Relaxed point defects in LaGeSe3 (P21/c)

Each is one defect in a periodic cell, named by the atoms that it adds and removes. Nearby atoms may have rearranged, and its site needn't be the most stable one. Unless it was free, the lattice is the bulk crystal's, which may come from another functional.

One La vacancy (Ge12La11Se36, charge -3), relaxed in r2SCAN+rVV10:
59
Lattice="-6.9491 7.9566 -0.001 -7.343 0 -9.607 -6.5551 -7.9566 9.6051" pbc="T T T"
Se -9.918 2.53 -9.13
La -10.434 5.002 -7.204
Se -13.225 3.788 -6.918
Ge -11.102 0.841 -5.524
Se -9.629 2.636 -5.4
Se -8.143 -1.648 -5.272
Se -13.043 1.448 -4.272
Se -11.672 -2.521 -4.202
Ge -10.01 -0.814 -4.189
Se -11.656 5.482 -4.167
Ge -10.051 7.235 -4.154
Se -5.995 1.555 -4.082
Se -14.979 4.158 -2.732
Se -8.043 4.15 -2.721
La -6.809 -0.979 -2.458
La -10.844 3.005 -2.485
La -10.888 -4.964 -2.448
La -13.691 -1.029 -2.405
Se -16.464 0.227 -2.112
Se -9.608 0.199 -2.107
Se -2.593 0.193 -2.058
Se -12.831 -6.568 -0.711
Ge -14.485 3.167 -0.679
Ge -7.523 3.187 -0.654
Ge -14.459 -4.88 -0.571
Se -11.472 -2.51 -0.586
Se -12.893 1.418 -0.642
Se -5.987 1.399 -0.606
Se -11.482 5.51 -0.588
Se -9.4 -5.507 0.558
Se -14.858 -1.493 0.616
Se -7.975 -1.434 0.638
Se -9.401 2.466 0.575
Ge -13.289 -3.273 0.743
Ge -6.387 -3.188 0.654
Ge -6.441 4.847 0.665
Se -7.972 6.583 0.679
Se -11.329 -0.189 2.063
Se -4.374 -0.196 2.07
Se -18.051 -0.147 2.055
La -10.094 -3.006 2.407
La -14.195 0.952 2.401
La -7.113 0.994 2.412
La -9.976 5.016 2.381
Se -5.853 -4.207 2.686
Se -12.755 -4.178 2.782
Ge -10.82 -7.091 4.103
Ge -10.806 0.799 4.104
Se -9.186 -5.351 4.204
Se -7.798 -1.539 4.235
Se -9.226 2.563 4.161
Se -14.718 -1.541 4.276
Se -12.696 1.508 5.298
Se -11.239 -2.537 5.459
Ge -9.659 -0.794 5.463
Se -7.543 -3.804 6.96
La -13.374 -0.996 7.229
La -10.37 -4.946 7.272
Se -11.134 -2.385 9.021

One La vacancy (Ge12La11Se36, charge -2, atomic moments summing to 0.7 μB), relaxed in r2SCAN+rVV10:
59
Lattice="-6.9491 7.9566 -0.001 -7.343 0 -9.607 -6.5551 -7.9566 9.6051" pbc="T T T"
Se -9.896 2.492 -9.115
La -10.437 4.992 -7.215
Se -13.239 3.799 -6.911
Ge -11.098 0.854 -5.537
Se -9.618 2.641 -5.404
Se -8.148 -1.657 -5.301
Se -13.035 1.45 -4.275
Se -11.679 -2.519 -4.213
Ge -10.012 -0.821 -4.205
Se -11.673 5.485 -4.176
Se -5.99 1.573 -4.074
Ge -10.054 7.212 -4.149
Se -14.971 4.161 -2.744
Se -8.035 4.156 -2.723
La -10.898 -4.959 -2.459
La -10.848 2.998 -2.494
La -13.697 -1.023 -2.407
La -6.82 -0.981 -2.442
Se -16.473 0.229 -2.109
Se -9.611 0.194 -2.124
Se -2.577 0.187 -2.069
Se -12.806 -6.591 -0.691
Ge -14.492 3.167 -0.684
Ge -7.528 3.177 -0.657
Ge -14.439 -4.911 -0.552
Se -11.475 -2.501 -0.586
Se -12.903 1.421 -0.642
Se -5.974 1.402 -0.608
Se -11.485 5.503 -0.587
Se -9.404 -5.498 0.564
Se -14.879 -1.499 0.598
Se -7.978 -1.422 0.625
Se -9.405 2.452 0.564
Ge -13.289 -3.257 0.739
Ge -6.397 -3.182 0.651
Ge -6.452 4.839 0.662
Se -7.989 6.587 0.683
Se -11.335 -0.19 2.059
Se -4.372 -0.183 2.062
Se -18.059 -0.133 2.078
La -10.064 -2.987 2.415
La -14.194 0.95 2.391
La -7.121 0.996 2.419
La -10.01 5 2.377
Se -5.883 -4.201 2.687
Se -12.771 -4.111 2.804
Ge -10.826 -7.05 4.106
Ge -10.811 0.791 4.102
Se -9.164 -5.352 4.227
Se -7.788 -1.542 4.245
Se -9.234 2.558 4.162
Se -14.734 -1.548 4.259
Se -12.699 1.497 5.302
Se -11.225 -2.551 5.468
Ge -9.655 -0.795 5.463
Se -7.503 -3.832 6.975
La -13.338 -1 7.22
La -10.346 -4.935 7.296
Se -11.128 -2.389 9.046

One Ge vacancy (Ge11La12Se36, charge +2), loosely relaxed in r2SCAN+rVV10:
59
Lattice="-6.9491 7.9566 -0.001 -7.343 0 -9.607 -6.5551 -7.9566 9.6051" pbc="T T T"
Se -9.626 2.514 -9.015
La -7.491 0.925 -7.2
La -10.432 4.965 -7.18
Se -13.222 3.81 -6.898
Ge -11.169 0.799 -5.482
Se -9.571 2.534 -5.431
Se -8.208 -1.542 -5.344
Se -6.085 1.714 -4.443
Se -13.053 1.605 -4.314
Se -11.633 5.443 -4.19
Ge -10.079 -0.809 -4.1
Ge -10.039 7.182 -4.137
Se -11.662 -2.558 -3.914
Se -14.923 4.176 -2.776
Se -7.998 4.187 -2.756
La -6.817 -0.967 -2.465
La -13.796 -0.827 -2.546
La -17.639 2.889 -2.514
La -10.788 3.02 -2.413
Se -2.544 0.214 -2.088
Se -16.578 0.107 -2.047
Se -9.61 0.173 -2.035
Ge -14.368 -4.779 -0.699
Se -5.894 1.42 -0.716
Ge -14.463 3.24 -0.684
Ge -7.484 3.174 -0.713
Se -12.788 -6.481 -0.62
Se -12.915 1.452 -0.645
Se -11.458 5.553 -0.588
Se -9.48 -5.342 0.464
Se -14.788 -1.517 0.523
Se -9.355 2.457 0.53
Se -12.99 -3.076 0.555
Se -8.001 -1.417 0.63
Ge -6.345 4.771 0.635
Se -7.92 6.532 0.591
Ge -6.366 -3.122 0.656
Se -11.295 -0.27 2.035
Se -18.106 -0.155 2.033
Se -4.288 -0.177 2.053
La -10.003 4.968 2.333
La -14.041 1.013 2.378
La -7.071 1.014 2.359
La -9.894 -3.002 2.544
Se -12.827 -4.189 2.664
Se -5.855 -4.132 2.707
Ge -10.723 -7.105 4.099
Ge -10.783 0.767 4.073
Se -9.202 2.52 4.134
Se -9.066 -5.403 4.196
Se -14.734 -1.494 4.198
Se -7.735 -1.499 4.274
Se -12.632 1.506 5.32
Se -11.237 -2.602 5.403
Ge -9.677 -0.836 5.452
Se -7.536 -3.727 6.918
La -10.362 -4.959 7.195
La -13.299 -0.994 7.185
Se -11.013 -2.464 9.037

One Ge vacancy (Ge11La12Se36, charge -2), relaxed in r2SCAN+rVV10:
59
Lattice="-6.9491 7.9566 -0.001 -7.343 0 -9.607 -6.5551 -7.9566 9.6051" pbc="T T T"
Se -9.516 2.721 -9.02
La -7.492 1.065 -7.251
La -10.267 4.991 -7.215
Se -13.161 3.781 -6.863
Ge -11.159 0.835 -5.464
Se -8.168 -1.502 -5.358
Se -9.567 2.565 -5.353
Se -11.667 -2.561 -4.258
Se -13.065 1.506 -4.259
Ge -10.075 -0.829 -4.155
Se -6.066 1.592 -4.177
Se -11.614 5.443 -4.119
Ge -10.018 7.196 -4.071
Se -15.027 4.177 -2.751
Se -8.022 4.265 -2.669
La -10.975 -4.991 -2.396
La -13.747 -1.062 -2.369
La -6.804 -0.983 -2.425
La -10.778 2.993 -2.389
Se -16.571 0.154 -2.179
Se -9.629 0.129 -2.063
Se -2.517 0.219 -2.018
Se -12.912 1.434 -0.671
Ge -14.501 3.182 -0.714
Ge -7.48 3.198 -0.666
Se -11.716 -2.714 -0.59
Se -5.894 1.444 -0.626
Se -12.878 -6.396 -0.546
Se -11.477 5.511 -0.548
Ge -13.889 -3.971 0.003
Se -9.404 -5.546 0.511
Se -14.907 -1.566 0.538
Se -9.361 2.447 0.541
Se -7.998 -1.439 0.618
Ge -6.414 -3.194 0.657
Ge -6.342 4.777 0.706
Se -7.93 6.526 0.661
Se -11.378 -0.222 2.009
Se -4.263 -0.127 2.053
Se -18.168 -0.151 2.17
La -10.253 -3.054 2.267
La -14.199 0.858 2.279
Se -13.048 -4.149 2.379
La -7.091 0.985 2.419
La -10.059 4.965 2.385
Se -5.869 -4.261 2.66
Ge -10.826 0.757 4.062
Se -9.232 2.511 4.113
Ge -10.754 -7.085 4.218
Se -9.156 -5.33 4.172
Se -7.825 -1.591 4.171
Se -14.721 -1.505 4.283
Se -12.678 1.507 5.311
Se -11.287 -2.624 5.43
Ge -9.691 -0.869 5.382
Se -7.391 -3.798 7.221
La -10.18 -4.898 7.337
La -13.197 -0.852 7.321
Se -11.044 -2.408 9.09

One Ge vacancy (Ge11La12Se36, charge -4), relaxed in r2SCAN+rVV10:
59
Lattice="-6.9491 7.9566 -0.001 -7.343 0 -9.607 -6.5551 -7.9566 9.6051" pbc="T T T"
Se -9.737 2.652 -9.018
La -7.588 1.124 -7.376
La -10.291 4.987 -7.291
Se -13.208 3.776 -6.879
Ge -11.187 0.813 -5.468
Se -8.173 -1.477 -5.385
Se -9.603 2.555 -5.395
Se -11.655 -2.58 -4.235
Ge -10.072 -0.837 -4.164
Se -13.085 1.454 -4.247
Se -6.046 1.536 -4.071
Se -11.634 5.404 -4.133
Ge -10.052 7.177 -4.116
Se -14.993 4.158 -2.754
Se -8.036 4.217 -2.693
La -6.777 -0.999 -2.408
La -10.799 2.976 -2.418
La -10.963 -5.014 -2.34
La -13.687 -1.16 -2.257
Se -16.445 0.173 -2.202
Se -9.593 0.162 -2.097
Se -2.567 0.17 -2.048
Se -12.903 -6.526 -0.659
Se -12.878 1.441 -0.661
Ge -14.498 3.157 -0.711
Ge -7.487 3.176 -0.679
Se -11.52 -2.673 -0.616
Se -5.93 1.412 -0.598
Se -11.474 5.474 -0.553
Ge -13.903 -3.989 -0.012
Se -9.4 -5.594 0.495
Se -9.381 2.453 0.532
Se -14.916 -1.447 0.637
Se -7.981 -1.434 0.576
Se -7.985 6.486 0.631
Ge -6.428 -3.2 0.653
Ge -6.361 4.774 0.683
Se -11.35 -0.194 2.024
Se -4.316 -0.19 2.072
La -10.361 -3.097 2.211
Se -18.326 -0.202 2.179
La -14.179 0.85 2.305
La -7.128 0.975 2.391
La -10.056 4.952 2.397
Se -12.943 -4.274 2.583
Se -5.875 -4.24 2.666
Se -7.872 -1.559 4.049
Se -9.21 -5.392 4.119
Ge -10.812 0.757 4.091
Se -9.224 2.526 4.111
Ge -10.826 -7.114 4.188
Se -14.736 -1.544 4.277
Se -12.681 1.524 5.304
Se -11.265 -2.589 5.449
Ge -9.649 -0.868 5.393
Se -7.54 -3.709 6.98
La -13.238 -0.87 7.273
La -10.115 -4.885 7.36
Se -11.071 -2.388 9.078

One Ge vacancy (Ge11La12Se36, charge +1, atomic moments summing to 0.6 μB), loosely relaxed in r2SCAN+rVV10:
59
Lattice="-6.9491 7.9566 -0.001 -7.343 0 -9.607 -6.5551 -7.9566 9.6051" pbc="T T T"
Se -9.629 2.524 -9.029
La -7.484 0.936 -7.178
La -10.383 4.992 -7.248
Se -13.184 3.82 -6.895
Ge -11.148 0.83 -5.472
Se -8.219 -1.557 -5.352
Se -9.547 2.565 -5.436
Se -6.05 1.533 -4.28
Se -13.036 1.609 -4.294
Se -11.607 5.411 -4.191
Ge -9.984 7.123 -4.174
Ge -10.067 -0.792 -4.099
Se -11.687 -2.506 -3.929
Se -14.965 4.187 -2.783
Se -7.965 4.185 -2.744
La -10.768 -5.022 -2.498
La -13.863 -0.839 -2.478
La -6.767 -0.981 -2.443
La -10.755 3.019 -2.414
Se -16.658 0.157 -2.115
Se -2.52 0.179 -2.123
Se -9.563 0.186 -2.042
Se -5.89 1.426 -0.655
Se -12.886 1.483 -0.665
Ge -14.464 3.244 -0.708
Ge -7.479 3.178 -0.693
Se -12.819 -6.459 -0.626
Ge -14.326 -4.671 -0.625
Se -11.442 5.546 -0.572
Se -14.985 -1.327 0.409
Se -9.463 -5.355 0.454
Se -9.354 2.463 0.548
Ge -6.374 -3.123 0.649
Se -13.049 -2.991 0.645
Se -7.988 -1.402 0.638
Ge -6.348 4.78 0.649
Se -7.925 6.535 0.602
Se -11.328 -0.277 2.009
Se -18.154 -0.172 2.048
Se -4.286 -0.164 2.073
La -14.105 0.979 2.31
La -10.031 4.976 2.348
La -7.064 1.033 2.386
La -9.892 -3.028 2.532
Se -12.56 -4.41 2.614
Se -5.886 -4.148 2.698
Ge -10.823 0.776 4.036
Ge -10.722 -7.163 4.119
Se -9.238 2.534 4.136
Se -9.089 -5.438 4.198
Se -14.679 -1.553 4.155
Se -7.735 -1.477 4.277
Se -12.655 1.508 5.307
Se -11.232 -2.62 5.397
Ge -9.706 -0.825 5.4
Se -7.544 -3.732 6.936
La -10.347 -4.99 7.208
La -13.259 -0.979 7.183
Se -11.033 -2.469 9.02

One Ge vacancy (Ge11La12Se36, charge -1, atomic moments summing to 0.7 μB), loosely relaxed in r2SCAN+rVV10:
59
Lattice="-6.9491 7.9566 -0.001 -7.343 0 -9.607 -6.5551 -7.9566 9.6051" pbc="T T T"
Se -9.493 2.712 -9.03
La -7.52 1.061 -7.214
La -10.287 4.985 -7.204
Se -13.172 3.792 -6.858
Ge -11.165 0.832 -5.467
Se -8.169 -1.505 -5.359
Se -9.575 2.568 -5.345
Se -11.661 -2.561 -4.267
Se -13.066 1.508 -4.257
Ge -10.07 -0.825 -4.152
Se -6.067 1.597 -4.18
Se -11.619 5.45 -4.126
Ge -10.01 7.182 -4.091
Se -15.013 4.167 -2.759
Se -8.016 4.258 -2.672
La -10.949 -4.979 -2.41
La -13.725 -1.061 -2.395
La -6.81 -0.982 -2.424
La -10.78 2.996 -2.382
Se -16.562 0.146 -2.178
Se -9.632 0.13 -2.058
Se -2.503 0.215 -2.044
Se -12.915 1.425 -0.661
Ge -14.495 3.183 -0.715
Ge -7.475 3.187 -0.668
Se -11.732 -2.706 -0.583
Se -5.882 1.44 -0.628
Se -12.868 -6.392 -0.523
Se -11.483 5.518 -0.547
Ge -13.888 -3.958 0.012
Se -9.414 -5.529 0.502
Se -14.93 -1.559 0.519
Se -9.356 2.44 0.541
Se -8.008 -1.437 0.622
Se -7.927 6.536 0.649
Ge -6.417 -3.186 0.659
Ge -6.348 4.777 0.705
Se -11.389 -0.216 2.032
Se -4.261 -0.127 2.049
Se -18.185 -0.138 2.166
La -10.244 -3.04 2.275
La -14.2 0.893 2.279
Se -13.071 -4.129 2.384
La -7.085 0.984 2.421
La -10.056 4.964 2.377
Se -5.873 -4.256 2.663
Ge -10.834 0.772 4.08
Se -9.228 2.508 4.118
Ge -10.756 -7.066 4.211
Se -9.149 -5.323 4.169
Se -7.825 -1.599 4.178
Se -14.716 -1.511 4.257
Se -12.681 1.511 5.34
Se -11.295 -2.635 5.428
Ge -9.694 -0.886 5.385
Se -7.357 -3.838 7.226
La -10.193 -4.912 7.322
La -13.191 -0.896 7.318
Se -11.033 -2.425 9.098

One Ge vacancy (Ge11La12Se36, charge -3, atomic moments summing to 0.7 μB), loosely relaxed in r2SCAN+rVV10:
59
Lattice="-6.9491 7.9566 -0.001 -7.343 0 -9.607 -6.5551 -7.9566 9.6051" pbc="T T T"
Se -9.634 2.675 -9.011
La -7.549 1.086 -7.316
La -10.29 4.985 -7.259
Se -13.194 3.771 -6.875
Ge -11.18 0.818 -5.471
Se -8.173 -1.493 -5.375
Se -9.593 2.556 -5.379
Se -11.663 -2.577 -4.252
Se -13.083 1.469 -4.257
Ge -10.076 -0.837 -4.164
Se -6.06 1.563 -4.123
Se -11.633 5.418 -4.133
Ge -10.042 7.18 -4.106
Se -15.014 4.16 -2.757
Se -8.034 4.233 -2.686
La -10.97 -5.011 -2.374
La -6.794 -0.994 -2.421
La -10.793 2.981 -2.409
La -13.711 -1.116 -2.309
Se -16.51 0.154 -2.199
Se -9.616 0.142 -2.084
Se -2.55 0.184 -2.043
Se -12.894 1.433 -0.667
Ge -14.503 3.161 -0.718
Ge -7.49 3.181 -0.676
Se -12.902 -6.466 -0.612
Se -11.621 -2.702 -0.615
Se -5.919 1.421 -0.611
Se -11.481 5.487 -0.557
Ge -13.902 -3.99 -0.013
Se -9.408 -5.579 0.493
Se -9.378 2.442 0.533
Ge -6.425 -3.204 0.649
Se -14.911 -1.513 0.592
Se -7.995 -1.444 0.587
Se -7.968 6.498 0.641
Ge -6.36 4.77 0.691
Se -11.367 -0.212 2.015
Se -4.294 -0.166 2.058
La -10.315 -3.08 2.23
Se -18.257 -0.18 2.17
La -14.192 0.845 2.288
La -7.117 0.968 2.404
La -10.065 4.95 2.386
Se -13.006 -4.219 2.473
Se -5.879 -4.257 2.658
Se -9.189 -5.366 4.135
Se -7.861 -1.591 4.092
Ge -10.828 0.751 4.078
Se -9.234 2.51 4.109
Ge -10.798 -7.101 4.196
Se -14.732 -1.533 4.274
Se -12.689 1.511 5.306
Se -11.283 -2.616 5.44
Ge -9.675 -0.88 5.381
Se -7.469 -3.758 7.096
La -10.153 -4.902 7.346
La -13.226 -0.867 7.292
Se -11.064 -2.403 9.083

One Se vacancy (Ge12La12Se35, charge +2), relaxed in r2SCAN+rVV10:
59
Lattice="-6.9491 7.9566 -0.001 -7.343 0 -9.607 -6.5551 -7.9566 9.6051" pbc="T T T"
Se -9.805 2.424 -9.036
La -7.506 0.994 -7.202
La -10.418 4.973 -7.24
Se -13.221 3.756 -6.866
Ge -11.211 0.811 -5.374
Se -9.612 2.555 -5.435
Se -8.163 -1.499 -5.345
Se -6.114 1.537 -4.271
Se -11.614 -2.585 -4.213
Se -11.645 5.401 -4.212
Ge -10.043 -0.808 -4.089
Ge -10.06 7.159 -4.134
Se -13.019 1.518 -4.014
Se -7.88 4.14 -2.754
Se -15.03 4.188 -2.766
La -13.783 -1.169 -2.531
La -6.764 -0.968 -2.478
La -10.619 3.076 -2.472
La -10.879 -5.016 -2.45
Se -16.483 0.179 -2.164
Se -2.607 0.174 -2.075
Se -9.555 0.19 -2.03
Ge -14.5 -4.784 -0.654
Ge -7.498 3.159 -0.658
Se -12.894 -6.516 -0.619
Se -11.467 -2.483 -0.613
Se -5.968 1.361 -0.593
Se -11.362 5.572 -0.612
Ge -7.868 -4.248 -0.549
Se -9.429 2.488 0.517
Se -9.427 -5.527 0.559
Ge -13.355 -3.137 0.633
Se -7.922 -1.678 0.57
Se -14.834 -1.292 0.558
Se -7.924 6.527 0.632
Ge -6.099 -3.28 0.696
Ge -6.354 4.764 0.682
Se -18.166 -0.136 2.046
Se -11.38 -0.122 1.973
Se -4.392 -0.194 2.18
La -10.16 -2.976 2.401
La -7.152 0.977 2.377
La -9.924 4.994 2.444
La -14.172 0.937 2.603
Se -5.744 -4.297 2.722
Se -12.924 -4.119 2.714
Ge -10.794 0.801 4.045
Ge -10.779 -7.132 4.129
Se -9.175 2.526 4.149
Se -9.24 -5.334 4.197
Se -7.782 -1.562 4.186
Se -14.737 -1.573 4.274
Se -12.661 1.499 5.335
Se -11.269 -2.552 5.425
Ge -9.674 -0.821 5.395
Se -7.641 -3.884 6.848
La -10.458 -4.982 7.225
La -13.301 -0.98 7.221
Se -11.038 -2.455 9.064

One Se vacancy (Ge12La12Se35, charge -2), loosely relaxed in r2SCAN+rVV10:
59
Lattice="-6.9491 7.9566 -0.001 -7.343 0 -9.607 -6.5551 -7.9566 9.6051" pbc="T T T"
Se -9.796 2.458 -8.959
La -7.526 1.067 -7.12
La -10.455 4.976 -7.107
Se -13.321 3.846 -6.792
Ge -11.347 1.146 -5.968
Se -8.188 -1.362 -5.339
Se -9.533 2.716 -5.305
Ge -10.289 -0.555 -4.482
Se -11.623 -2.556 -4.245
Se -13.057 1.427 -4.156
Se -6.097 1.61 -4.206
Ge -10.089 7.184 -4.056
Se -11.733 5.491 -3.947
Se -14.996 4.194 -2.76
Se -8.088 4.213 -2.647
La -7.059 -0.929 -2.452
La -10.702 -4.988 -2.418
La -13.645 -0.988 -2.416
La -10.966 2.915 -2.429
Se -9.79 0.198 -2.266
Se -16.49 0.11 -2.098
Se -2.626 0.182 -1.991
Se -12.881 -6.557 -0.61
Ge -14.461 -4.816 -0.624
Se -11.472 -2.484 -0.593
Se -12.978 1.397 -0.648
Se -5.993 1.46 -0.613
Ge -7.601 3.211 -0.602
Ge -14.367 3.428 -0.551
Ge -5.75 -2.865 0.38
Se -9.395 -5.49 0.516
Se -9.553 2.506 0.474
Se -7.85 -1.467 0.552
Ge -13.315 -3.191 0.685
Se -14.93 -1.471 0.679
Ge -6.446 4.812 0.738
Se -8.005 6.57 0.685
Se -4.508 -0.874 1.754
Se -11.311 -0.284 2.082
Se -18.263 -0.186 2.157
La -9.902 -3.024 2.301
La -14.047 1.045 2.318
Se -5.792 -4.238 2.436
La -6.836 0.837 2.438
La -9.893 4.814 2.572
Se -12.744 -4.145 2.729
Ge -10.783 0.696 4.131
Ge -10.781 -7.107 4.185
Se -9.161 -5.395 4.172
Se -7.774 -1.652 4.238
Se -9.107 2.354 4.198
Se -14.787 -1.488 4.29
Se -12.619 1.5 5.361
Se -11.27 -2.632 5.493
Ge -9.652 -0.914 5.469
Se -7.629 -3.823 6.935
La -13.331 -1.004 7.223
La -10.414 -4.965 7.28
Se -11.104 -2.47 9.115

One Se vacancy (Ge12La12Se35, charge -4), loosely relaxed in r2SCAN+rVV10:
59
Lattice="-6.9491 7.9566 -0.001 -7.343 0 -9.607 -6.5551 -7.9566 9.6051" pbc="T T T"
Se -9.853 2.519 -9.004
Ge -13.695 5.249 -8.329
La -10.69 4.968 -7.157
La -7.785 1.077 -6.994
Se -12.773 2.949 -7.02
Ge -11.141 1.127 -6.207
Se -8.053 -1.532 -5.335
Se -9.393 2.958 -5.241
Ge -10.228 -0.577 -4.403
Se -12.672 1.185 -4.153
Se -6.098 1.6 -4.218
Se -11.595 -2.661 -4.117
Ge -10.106 7.193 -4.134
Se -11.697 5.437 -4.026
Se -14.855 4.066 -2.808
La -13.633 -1.069 -2.462
La -6.957 -0.959 -2.498
La -10.778 2.869 -2.472
La -10.656 -4.993 -2.409
Se -8.031 4.268 -2.446
Se -9.574 0.184 -2.183
Se -16.436 0.115 -2.121
Se -2.771 0.215 -2.053
Se -12.881 -6.5 -0.662
Se -12.867 1.275 -0.665
Ge -14.501 -4.802 -0.643
Se -11.474 -2.491 -0.563
Se -6.154 1.525 -0.636
Ge -14.237 3.263 -0.65
Ge -7.467 3.561 -0.241
Ge -5.819 -2.985 0.375
Se -7.944 -1.675 0.387
Se -9.267 -5.506 0.49
Se -9.575 2.697 0.546
Ge -13.35 -3.19 0.684
Se -14.961 -1.476 0.705
Se -8.243 6.771 0.663
Se -4.919 -0.793 2.042
Se -11.16 -0.221 2.072
Se -18.352 -0.081 2.083
La -7.357 0.772 2.148
La -9.928 -3.067 2.3
La -14.017 0.999 2.35
Se -5.855 -4.261 2.478
La -10.036 5.008 2.589
Se -12.715 -4.192 2.681
Ge -10.81 -7.097 4.116
Se -9.162 -5.402 4.145
Ge -10.727 0.783 4.148
Se -7.809 -1.624 4.188
Se -9.079 2.478 4.184
Se -14.749 -1.44 4.3
Se -12.597 1.536 5.349
Se -11.315 -2.566 5.433
Ge -9.661 -0.893 5.459
Se -7.744 -3.825 6.931
La -10.597 -4.904 7.316
La -13.407 -0.982 7.278
Se -11.262 -2.436 8.992

One Se vacancy (Ge12La12Se35, charge +1, atomic moments summing to 0.6 μB), relaxed in r2SCAN+rVV10:
59
Lattice="-6.9491 7.9566 -0.001 -7.343 0 -9.607 -6.5551 -7.9566 9.6051" pbc="T T T"
Se -9.796 2.458 -9.036
La -7.518 1.015 -7.177
La -10.445 4.988 -7.226
Se -13.227 3.742 -6.889
Se -8.2 -1.511 -5.354
Ge -11.239 0.81 -5.419
Se -9.644 2.56 -5.428
Se -11.634 -2.621 -4.179
Se -6.141 1.541 -4.249
Se -11.673 5.419 -4.203
Ge -10.085 -0.818 -4.125
Se -13.043 1.523 -4.071
Ge -10.085 7.171 -4.119
Se -7.972 4.187 -2.749
Se -14.94 4.162 -2.626
La -13.724 -1.108 -2.468
La -6.825 -0.998 -2.438
La -10.738 3.071 -2.448
La -10.726 -4.981 -2.341
Se -16.453 0.172 -2.123
Se -9.637 0.195 -2.06
Se -2.624 0.201 -2.066
Ge -14.169 2.738 -0.868
Ge -14.482 -4.757 -0.653
Ge -7.541 3.192 -0.675
Se -12.872 -6.485 -0.598
Se -11.442 -2.474 -0.556
Se -5.996 1.404 -0.63
Se -11.442 5.568 -0.597
Se -9.466 2.488 0.499
Ge -6.327 -3.312 0.554
Se -7.947 -1.573 0.551
Se -14.821 -1.288 0.6
Se -16.091 2.441 0.566
Se -7.956 6.549 0.637
Ge -13.345 -3.133 0.672
Ge -6.391 4.779 0.685
Se -11.327 -0.107 2.029
Se -18.234 -0.165 2.075
Se -4.432 -0.185 2.138
La -10.063 -2.981 2.34
La -7.211 0.948 2.324
La -10.024 5 2.397
La -14.133 1.001 2.6
Se -5.834 -4.214 2.651
Se -12.867 -4.119 2.734
Ge -10.815 -7.133 4.138
Ge -10.776 0.864 4.094
Se -9.263 -5.344 4.191
Se -7.779 -1.539 4.206
Se -9.152 2.582 4.155
Se -14.758 -1.532 4.28
Se -11.264 -2.515 5.431
Ge -9.664 -0.788 5.411
Se -12.628 1.559 5.388
Se -7.663 -3.812 6.877
La -10.467 -4.955 7.217
La -13.316 -0.951 7.215
Se -11.071 -2.442 9.064

One Se vacancy (Ge12La12Se35, charge -1, atomic moments summing to 0.6 μB), loosely relaxed in r2SCAN+rVV10:
59
Lattice="-6.9491 7.9566 -0.001 -7.343 0 -9.607 -6.5551 -7.9566 9.6051" pbc="T T T"
Se -9.788 2.453 -8.987
La -7.506 1.034 -7.15
La -10.426 4.971 -7.158
Se -13.238 3.784 -6.848
Ge -11.31 0.943 -5.821
Se -8.191 -1.447 -5.357
Se -9.57 2.632 -5.365
Ge -10.222 -0.691 -4.371
Se -11.65 -2.599 -4.221
Se -13.081 1.446 -4.224
Se -6.118 1.579 -4.233
Ge -10.087 7.161 -4.06
Se -11.72 5.456 -3.938
Se -14.975 4.18 -2.756
Se -8.081 4.199 -2.692
La -7.024 -0.937 -2.467
La -10.892 2.894 -2.461
La -10.719 -4.983 -2.388
La -13.665 -0.99 -2.406
Se -9.766 0.147 -2.204
Se -16.477 0.145 -2.079
Se -2.635 0.173 -1.997
Se -12.919 1.418 -0.661
Se -12.872 -6.549 -0.607
Ge -14.458 -4.803 -0.633
Se -11.459 -2.475 -0.576
Se -6.007 1.447 -0.639
Ge -7.585 3.212 -0.639
Ge -14.289 3.413 -0.601
Ge -5.821 -2.848 0.443
Se -9.288 -5.427 0.531
Se -9.527 2.509 0.477
Se -7.878 -1.457 0.561
Ge -13.31 -3.186 0.685
Se -14.906 -1.446 0.664
Ge -6.425 4.798 0.716
Se -8.01 6.54 0.68
Se -4.523 -0.631 1.844
Se -18.232 -0.187 2.127
Se -11.291 -0.247 2.092
La -9.918 -3.013 2.356
La -7.043 0.902 2.399
La -14.047 1.039 2.355
Se -5.876 -4.182 2.502
La -10.018 4.852 2.514
Se -12.763 -4.153 2.731
Ge -10.792 0.742 4.146
Ge -10.788 -7.137 4.179
Se -9.178 -5.414 4.196
Se -7.786 -1.593 4.243
Se -9.149 2.442 4.188
Se -14.782 -1.502 4.283
Se -12.643 1.521 5.367
Se -11.259 -2.599 5.476
Ge -9.658 -0.864 5.486
Se -7.628 -3.806 6.927
La -13.341 -0.995 7.212
La -10.414 -4.968 7.256
Se -11.099 -2.456 9.088

One Se vacancy (Ge12La12Se35, charge -3, atomic moments summing to 0.6 μB), loosely relaxed in r2SCAN+rVV10:
59
Lattice="-6.9491 7.9566 -0.001 -7.343 0 -9.607 -6.5551 -7.9566 9.6051" pbc="T T T"
Se -9.835 2.475 -9.038
La -7.61 1.028 -7.173
La -10.679 4.932 -7.221
Se -12.861 3.003 -6.927
Ge -11.451 1.145 -5.878
Se -8.165 -1.461 -5.388
Se -9.507 2.688 -5.365
Ge -10.252 -0.576 -4.392
Se -6.104 1.579 -4.276
Se -11.618 -2.614 -4.132
Ge -10.119 7.137 -4.146
Se -11.719 5.391 -4.037
Se -12.901 1.334 -3.912
Se -14.905 4.136 -2.759
La -6.972 -0.93 -2.526
Se -8.031 4.23 -2.547
La -10.666 -4.976 -2.397
La -10.788 2.875 -2.385
La -13.637 -1.064 -2.348
Se -9.624 0.165 -2.175
Se -16.437 0.144 -2.092
Se -2.752 0.183 -2.083
Se -12.874 -6.516 -0.651
Ge -14.489 -4.8 -0.654
Se -6.123 1.511 -0.672
Se -12.864 1.32 -0.562
Ge -14.219 3.32 -0.619
Se -11.441 -2.5 -0.534
Ge -7.451 3.521 -0.35
Ge -5.77 -2.95 0.415
Se -7.879 -1.628 0.415
Se -9.236 -5.466 0.516
Se -9.536 2.674 0.522
Se -8.209 6.719 0.586
Ge -13.331 -3.204 0.691
Se -14.933 -1.48 0.69
Ge -6.343 5.184 1.168
Se -4.733 -0.605 2.012
Se -18.254 -0.109 2.037
Se -11.129 -0.214 2.082
La -7.399 0.809 2.126
La -9.895 -3.055 2.341
La -14.008 0.991 2.374
Se -5.888 -4.218 2.515
La -10.084 4.984 2.544
Se -12.726 -4.192 2.704
Ge -10.79 -7.133 4.107
Se -9.159 -5.425 4.17
Se -7.777 -1.577 4.198
Ge -10.725 0.791 4.162
Se -9.098 2.506 4.181
Se -14.79 -1.519 4.254
Se -12.621 1.516 5.341
Se -11.267 -2.555 5.412
Ge -9.628 -0.86 5.476
Se -7.696 -3.824 6.912
La -10.538 -4.929 7.26
La -13.388 -1.009 7.255
Se -11.202 -2.457 8.96
